Relaxed structures from a DFT study of one Ru atom on free-standing monolayer 1H-MoS2 with a vacancy of one Mo and three of its S neighbours (cut from the upper face)

They can include metastable forms and reference structures, such as a clean host or a free molecule. Learned potentials proposed many of the starting structures, and made any amorphous part.

A slab (Mo26RuS51, net moment 2 μB), relaxed in r2SCAN+rVV10:
78
Lattice="14.2758 8.2421 0 -14.2758 8.2421 0 0 0 17" pbc="T T F"
S 0.034 1.735 6.915
S -3.19 1.841 6.871
S -1.615 4.577 6.895
S 1.594 4.56 6.915
S 9.504 7.352 6.895
S -3.152 12.824 6.916
S -1.486 15.587 6.915
S -7.977 4.605 7.033
S -4.791 4.574 6.995
S 4.739 4.575 6.966
S 7.911 4.581 6.95
S -9.613 7.329 7.021
S -6.385 7.323 7.007
S -3.201 7.328 6.973
S -0.012 7.343 6.95
S 3.164 7.342 6.974
S 6.329 7.35 6.973
S -11.148 10.013 6.957
S -7.963 10.068 6.983
S -4.777 10.073 6.974
S -1.593 10.092 6.966
S 1.575 10.105 6.983
S 4.741 10.11 7.007
S 7.919 10.104 6.995
S 0.03 12.89 6.957
S 3.122 12.902 7.021
Mo -1.536 2.7 8.384
Mo 1.526 2.722 8.438
Mo 11.169 8.222 8.384
Mo -1.595 13.801 8.439
Ru -0.278 0.161 8.522
Mo -4.728 2.73 8.529
Mo 4.715 2.747 8.524
Mo -3.178 5.475 8.514
Mo -0.014 5.467 8.467
Mo 3.148 5.488 8.511
Mo 6.333 5.504 8.514
Mo 9.534 5.521 8.467
Mo -4.779 8.247 8.54
Mo -1.601 8.248 8.514
Mo 1.568 8.252 8.522
Mo 4.744 8.256 8.54
Mo 7.945 8.256 8.514
Mo -6.363 11 8.522
Mo -3.179 11.013 8.512
Mo -0.022 11.027 8.524
Mo -9.579 5.53 8.591
Mo -6.363 5.498 8.569
Mo -11.189 8.263 8.571
Mo -7.979 8.251 8.554
Mo 3.14 11.026 8.554
Mo 6.333 11.004 8.569
Mo 1.526 13.801 8.571
S -12.988 7.498 9.915
S -2.969 1.714 9.998
S -1.545 4.475 10.003
S 1.52 4.516 10.029
S 7.949 4.612 10.05
S -0.02 7.294 10.05
S 9.627 7.342 10.003
S -3.152 12.909 10.029
S 3.059 1.854 10.081
S -7.959 4.595 10.129
S -4.735 4.556 10.095
S 4.737 4.585 10.071
S -6.368 7.344 10.109
S -3.173 7.313 10.076
S 3.145 7.319 10.079
S 6.356 7.333 10.076
S -9.602 7.388 10.128
S -7.964 10.099 10.086
S -4.766 10.1 10.079
S -1.603 10.089 10.071
S 1.548 10.089 10.086
S 4.732 10.085 10.11
S 7.962 10.065 10.095
S -0.076 12.908 10.081
S 3.077 12.864 10.129

A slab (Mo26RuS51, net moment 2 μB), relaxed in r2SCAN+rVV10:
78
Lattice="14.2758 8.2421 0 -14.2758 8.2421 0 0 0 17" pbc="T T F"
S 0.056 1.957 6.796
S -1.62 4.579 6.906
S 1.662 4.602 6.905
S 11.065 10.062 6.887
S -4.785 4.56 7.015
S 4.793 4.564 6.997
S -6.35 7.298 7.044
S -3.177 7.307 7.01
S 0.013 7.326 6.982
S 3.199 7.336 7.004
S 6.348 7.325 7.01
S 9.514 7.314 6.955
S -11.069 10.016 6.971
S -7.906 10.043 7.029
S -4.75 10.036 7.033
S -1.577 10.056 7.036
S 1.599 10.077 7.029
S 4.753 10.095 7.04
S 7.915 10.072 7.026
S -6.314 12.799 7.019
S -3.119 12.767 7.019
S 0.036 12.841 7.034
S -9.54 7.301 7.058
S 6.311 12.825 7.067
S 3.115 12.894 7.08
S -1.215 15.647 7.72
Ru -13.551 8.419 7.981
Mo -1.562 2.712 8.355
Mo 1.589 2.781 8.413
Mo 11.09 8.26 8.431
Mo 0.025 5.443 8.479
Mo -3.158 5.456 8.54
Mo 3.195 5.484 8.538
Mo 9.544 10.963 8.547
Mo -6.345 5.473 8.601
Mo 6.363 5.489 8.561
Mo -11.079 8.221 8.614
Mo -7.925 8.222 8.608
Mo -4.75 8.206 8.59
Mo -1.576 8.203 8.561
Mo 1.599 8.222 8.561
Mo 4.769 8.242 8.578
Mo 7.943 8.224 8.562
Mo -3.177 10.946 8.602
Mo -9.501 10.98 8.556
Mo -6.327 10.966 8.583
Mo 0.014 10.968 8.594
Mo 3.163 10.999 8.603
Mo 6.343 10.982 8.601
Mo -1.581 13.605 8.607
Mo -4.708 13.731 8.553
Mo 4.724 13.753 8.632
Mo 1.526 13.77 8.659
S -3.004 1.761 10.025
S -1.519 4.446 10.01
S 1.566 4.506 10.042
S -12.899 7.473 9.976
S 3.121 1.85 10.079
S -4.721 4.534 10.119
S 4.771 4.569 10.109
S 0.015 7.246 10.084
S -3.143 7.265 10.123
S 3.179 7.298 10.116
S 6.365 7.315 10.125
S 9.611 7.339 10.076
S -1.573 10.018 10.136
S 1.589 10.036 10.14
S -7.931 10.073 10.135
S 7.969 10.05 10.123
S -6.312 12.827 10.109
S -9.519 7.343 10.204
S -6.33 7.3 10.158
S -4.759 10.034 10.153
S 4.755 10.065 10.151
S -3.185 12.796 10.166
S -0.025 12.804 10.195
S 3.111 12.835 10.179
S 6.339 12.809 10.165

A slab (Mo26RuS51), relaxed in r2SCAN+rVV10:
78
Lattice="14.2758 8.2421 0 -14.2758 8.2421 0 0 0 17" pbc="T T F"
Ru -1.411 0.813 6.531
S -3.316 1.915 7.088
S -1.601 4.682 7.172
S 9.42 7.288 7.172
S -4.808 4.614 7.312
S 1.678 4.62 7.267
S 4.784 4.588 7.34
S -6.363 7.327 7.349
S -3.19 7.346 7.324
S 0.017 7.347 7.313
S 3.195 7.346 7.339
S 6.319 7.332 7.324
S -4.764 10.044 7.34
S -1.581 10.047 7.34
S -11.017 10.062 7.286
S -7.907 10.069 7.344
S 1.602 10.055 7.344
S 4.748 10.089 7.349
S 7.875 10.099 7.312
S -3.162 12.721 7.268
S -6.354 12.796 7.313
S 0.053 12.752 7.287
S -7.974 4.603 7.365
S -9.561 7.338 7.35
S 3.14 12.853 7.35
S 0.165 1.778 7.596
S -1.457 15.453 7.601
Mo -1.594 2.847 8.601
Mo 11.012 8.199 8.602
Mo -4.781 2.76 8.833
Mo 1.725 2.828 8.809
Mo -3.168 5.498 8.845
Mo 0.016 5.477 8.813
Mo 7.93 8.237 8.845
Mo -1.586 13.576 8.81
Mo -4.736 13.732 8.814
Mo -9.57 5.525 8.912
Mo -6.364 5.504 8.904
Mo 3.197 5.521 8.894
Mo 6.361 5.504 8.883
Mo -7.937 8.247 8.902
Mo -4.768 8.23 8.906
Mo -1.586 8.223 8.883
Mo 1.6 8.231 8.896
Mo -11.119 8.309 8.887
Mo 4.765 8.256 8.906
Mo -9.483 10.997 8.894
Mo -6.328 10.983 8.896
Mo -3.183 10.954 8.894
Mo 0.011 10.956 8.894
Mo 3.165 10.992 8.902
Mo 6.327 11.001 8.904
Mo 1.521 13.717 8.888
S -13.167 7.602 9.631
S -3.013 1.74 10.183
S -1.545 4.485 10.331
S 9.618 7.338 10.332
S -4.734 4.558 10.415
S 1.571 4.572 10.416
S -3.165 7.289 10.44
S 0.002 7.274 10.416
S 6.38 7.338 10.44
S 7.961 10.063 10.415
S -6.299 12.846 10.416
S -3.175 12.837 10.417
S 3.149 1.852 10.453
S -7.962 4.597 10.461
S 4.786 4.59 10.45
S -6.358 7.322 10.469
S 3.185 7.332 10.465
S -9.592 7.386 10.45
S -1.582 10.044 10.45
S -7.913 10.08 10.458
S -4.757 10.06 10.465
S 1.59 10.054 10.458
S 4.755 10.087 10.469
S -0.029 12.831 10.454
S 3.084 12.855 10.451

A slab (Mo26RuS51), relaxed in r2SCAN+rVV10:
78
Lattice="14.2758 8.2421 0 -14.2758 8.2421 0 0 0 17" pbc="T T F"
S 0.053 1.724 6.914
S -3.17 1.83 6.872
S 1.613 4.549 6.914
S -1.597 4.565 6.895
S 0.007 7.332 6.948
S 9.524 7.342 6.895
S -6.346 12.812 6.949
S -3.133 12.813 6.914
S -1.467 15.576 6.914
S -7.958 4.594 7.032
S -4.772 4.563 6.994
S 4.759 4.564 6.964
S -9.594 7.318 7.02
S -6.366 7.312 7.006
S -3.181 7.316 6.972
S 3.183 7.331 6.972
S 6.349 7.339 6.972
S -11.129 10.002 6.955
S -7.944 10.056 6.981
S -4.758 10.062 6.972
S -1.574 10.081 6.964
S 1.595 10.094 6.981
S 4.761 10.099 7.006
S 7.938 10.093 6.995
S 0.049 12.879 6.955
S 3.141 12.892 7.02
Mo -1.515 2.689 8.384
Mo 1.545 2.711 8.438
Mo 11.189 8.21 8.384
Mo -1.576 13.79 8.438
Ru -0.257 0.148 8.52
Mo -4.709 2.719 8.529
Mo 4.734 2.736 8.522
Mo -3.158 5.464 8.513
Mo 0.005 5.456 8.465
Mo 3.168 5.477 8.51
Mo 6.352 5.493 8.513
Mo -4.759 8.236 8.539
Mo -1.581 8.237 8.512
Mo 1.587 8.242 8.521
Mo 4.763 8.246 8.539
Mo 7.964 8.245 8.514
Mo -6.344 10.989 8.521
Mo -3.16 11.002 8.509
Mo -0.002 11.016 8.522
Mo -4.723 13.752 8.466
Mo -9.561 5.52 8.59
Mo -6.344 5.487 8.569
Mo -7.96 8.24 8.553
Mo -11.17 8.252 8.57
Mo 3.159 11.016 8.553
Mo 6.352 10.993 8.569
Mo 1.544 13.79 8.57
S -12.968 7.487 9.915
S -2.949 1.703 9.998
S -1.525 4.465 10.003
S 1.539 4.506 10.028
S 7.967 4.6 10.048
S 0 7.284 10.048
S 9.647 7.331 10.003
S -3.133 12.898 10.028
S 3.079 1.844 10.08
S -4.716 4.546 10.095
S -7.941 4.585 10.128
S 4.756 4.574 10.069
S -6.349 7.333 10.108
S -3.154 7.302 10.075
S 3.165 7.308 10.078
S 6.375 7.322 10.075
S -9.583 7.377 10.128
S -7.945 10.088 10.085
S -4.747 10.089 10.078
S -1.584 10.078 10.069
S 1.567 10.079 10.084
S 4.75 10.074 10.109
S 7.981 10.054 10.095
S -0.057 12.896 10.08
S 3.095 12.853 10.127

A slab (Mo26RuS51, net moment 2 μB), relaxed in r2SCAN+rVV10:
78
Lattice="14.2758 8.2421 0 -14.2758 8.2421 0 0 0 17" pbc="T T F"
S -3.204 1.85 6.835
S 0.05 1.734 6.95
S -1.586 4.568 6.939
S 9.527 7.332 6.939
S -1.477 15.574 6.949
S -4.813 4.589 6.969
S 1.578 4.554 7.014
S 4.731 4.577 7.047
S 7.922 4.594 7.038
S -6.397 7.346 7.046
S -3.196 7.334 7.028
S -0.017 7.327 7.038
S 3.151 7.332 7.05
S 6.327 7.343 7.028
S -11.153 10.025 7.02
S -4.775 10.089 7.049
S -1.599 10.098 7.047
S 4.716 10.109 7.046
S 7.895 10.116 6.969
S -3.155 12.84 7.013
S 0.018 12.888 7.02
S -7.995 4.616 7.053
S -9.646 7.345 7.074
S -7.963 10.086 7.05
S 1.559 10.095 7.05
S 3.092 12.923 7.074
Mo -1.621 2.587 8.38
Mo 11.224 8.352 8.38
Ru -0.116 0.067 8.522
Mo -4.755 2.745 8.477
Mo 1.547 2.7 8.533
Mo -3.185 5.443 8.528
Mo 7.97 8.279 8.528
Mo -1.565 13.794 8.532
Mo 4.715 2.742 8.602
Mo -0.028 5.449 8.558
Mo -9.587 5.535 8.624
Mo -6.375 5.5 8.586
Mo 3.141 5.485 8.598
Mo 6.334 5.512 8.587
Mo 9.543 5.541 8.557
Mo -4.784 8.244 8.594
Mo -1.607 8.242 8.587
Mo 1.56 8.248 8.601
Mo -11.246 8.25 8.625
Mo -7.992 8.259 8.605
Mo 4.744 8.263 8.594
Mo -6.363 11.009 8.601
Mo -3.18 11.021 8.598
Mo -0.018 11.03 8.601
Mo 3.127 11.034 8.605
Mo 6.325 11.013 8.586
Mo 1.508 13.856 8.625
S -1.612 4.37 10.013
S 9.685 7.453 10.013
S -1.582 0.914 10.135
S -4.735 4.516 10.075
S 1.515 4.511 10.116
S -7.962 4.597 10.149
S 4.74 4.587 10.146
S 7.949 4.629 10.132
S -6.379 7.331 10.146
S -3.188 7.272 10.118
S -0.034 7.285 10.132
S 3.154 7.329 10.15
S 6.384 7.367 10.118
S -12.938 7.47 10.111
S -4.77 10.088 10.15
S -1.602 10.086 10.146
S 4.737 10.1 10.146
S 7.997 10.085 10.075
S -3.15 12.916 10.115
S 3.07 1.829 10.153
S -9.621 7.382 10.165
S -7.963 10.09 10.155
S 1.556 10.093 10.155
S -0.049 12.911 10.153
S 3.073 12.883 10.165

A slab (Mo26RuS51, net moment 2 μB), relaxed in r2SCAN+rVV10:
78
Lattice="14.2758 8.2421 0 -14.2758 8.2421 0 0 0 17" pbc="T T F"
S -1.687 15.471 6.797
S -3.202 1.884 6.888
S 9.479 7.369 6.907
S -3.176 12.757 6.906
S -4.786 4.607 7.027
S -1.598 4.601 6.956
S 1.639 4.573 7.02
S 4.758 4.593 7.037
S 7.917 4.581 6.983
S -6.387 7.334 7.04
S -3.191 7.338 7.01
S 0.013 7.324 7.019
S 3.189 7.35 7.033
S 6.338 7.353 7.01
S -11.124 10.046 7.034
S -7.949 10.074 7.03
S -4.775 10.059 7.004
S -1.577 10.064 6.997
S 1.605 10.081 7.029
S 4.76 10.105 7.044
S 7.913 10.119 7.015
S 0.046 12.833 6.971
S -7.972 4.62 7.068
S -9.63 7.352 7.08
S 3.162 12.867 7.057
S 0.097 1.485 7.72
Ru 0.188 15.783 7.981
Mo -1.629 2.763 8.432
Mo 11.125 8.253 8.356
Mo -1.635 13.731 8.413
Mo -4.744 2.751 8.548
Mo 7.951 8.263 8.54
Mo -3.172 10.988 8.538
Mo -4.722 13.754 8.479
Mo 1.682 2.822 8.607
Mo 4.763 2.76 8.595
Mo -9.569 5.53 8.632
Mo -6.36 5.513 8.601
Mo -3.172 5.507 8.563
Mo 0.01 5.467 8.554
Mo 3.187 5.534 8.603
Mo 6.363 5.519 8.562
Mo -4.774 8.247 8.578
Mo -1.593 8.242 8.561
Mo -7.965 8.259 8.603
Mo 1.594 8.252 8.583
Mo 4.773 8.266 8.59
Mo -6.342 11.002 8.561
Mo -0.005 10.993 8.556
Mo 3.171 11.008 8.608
Mo 6.343 11.014 8.601
Mo 1.595 13.74 8.614
Mo -11.183 8.29 8.66
S 9.645 7.348 10.011
S 11.227 9.976 10.025
S -3.14 12.888 10.042
S 1.334 15.689 9.977
S -1.571 4.504 10.077
S -4.74 4.571 10.123
S 4.792 4.609 10.137
S 7.987 4.619 10.084
S -3.174 7.328 10.125
S -0.01 7.308 10.11
S 6.392 7.345 10.123
S -7.918 10.103 10.14
S -4.752 10.095 10.116
S -1.593 10.081 10.109
S 1.565 10.088 10.135
S 7.967 10.077 10.119
S -0.062 12.869 10.079
S 3.154 1.875 10.196
S -7.944 4.604 10.165
S 1.581 4.616 10.167
S -6.36 7.347 10.152
S -9.581 7.386 10.18
S 3.185 7.36 10.153
S 4.768 10.088 10.158
S 3.136 12.827 10.203

A slab (Mo26S51), relaxed in r2SCAN+rVV10:
77
Lattice="14.2758 8.2421 0 -14.2758 8.2421 0 0 0 17" pbc="T T F"
S -1.626 4.582 6.909
S 9.474 7.323 6.909
S 11.063 10.073 6.879
S -4.8 4.563 6.997
S 1.625 4.552 6.951
S 4.761 4.569 6.993
S -9.572 7.314 7.003
S -6.368 7.303 7.003
S -3.199 7.311 6.985
S -0.008 7.301 6.979
S 3.172 7.316 6.992
S 6.324 7.321 6.985
S -11.091 10.03 6.96
S -4.771 10.043 6.992
S -1.598 10.04 6.993
S 1.577 10.046 6.992
S -7.932 10.059 6.992
S 4.746 10.069 7.003
S 7.904 10.081 6.997
S -6.348 12.805 6.979
S -3.151 12.765 6.952
S 0.023 12.796 6.961
S 3.134 12.838 7.004
S 6.298 12.824 7.024
S 0.053 1.581 7.379
S -1.364 15.611 7.379
Mo -1.609 2.749 8.38
Mo 11.07 8.226 8.381
Mo 1.633 2.769 8.493
Mo -0.007 5.44 8.505
Mo -3.189 5.474 8.532
Mo 6.347 5.49 8.539
Mo -1.602 8.207 8.54
Mo 1.578 8.213 8.545
Mo 7.92 8.231 8.532
Mo -9.516 10.98 8.545
Mo -6.345 10.975 8.545
Mo -0.012 10.958 8.545
Mo 9.522 10.963 8.532
Mo -1.603 13.648 8.494
Mo -4.736 13.734 8.506
Mo -6.371 5.48 8.566
Mo 3.172 5.488 8.55
Mo -7.95 8.23 8.55
Mo -4.777 8.218 8.556
Mo 4.749 8.233 8.556
Mo -11.123 8.275 8.553
Mo -3.188 10.957 8.551
Mo 3.152 10.975 8.55
Mo 6.323 10.983 8.566
Mo 1.528 13.701 8.553
Mo 4.696 13.749 8.57
S 1.163 15.789 9.404
S -1.578 4.48 10.032
S 9.586 7.333 10.032
S 11.246 9.968 10.014
S 3.117 1.841 10.108
S -4.758 4.544 10.097
S 1.555 4.544 10.084
S 4.765 4.57 10.101
S -6.368 7.312 10.118
S -3.182 7.289 10.103
S -0.015 7.265 10.078
S 3.163 7.309 10.111
S 6.351 7.317 10.102
S -9.589 7.37 10.113
S -1.596 10.036 10.101
S 1.569 10.043 10.101
S -7.934 10.068 10.101
S -4.77 10.054 10.111
S 4.738 10.065 10.118
S 7.941 10.055 10.097
S -6.32 12.828 10.079
S -3.179 12.829 10.085
S -0.057 12.828 10.108
S 3.078 12.824 10.113
S 6.302 12.821 10.121
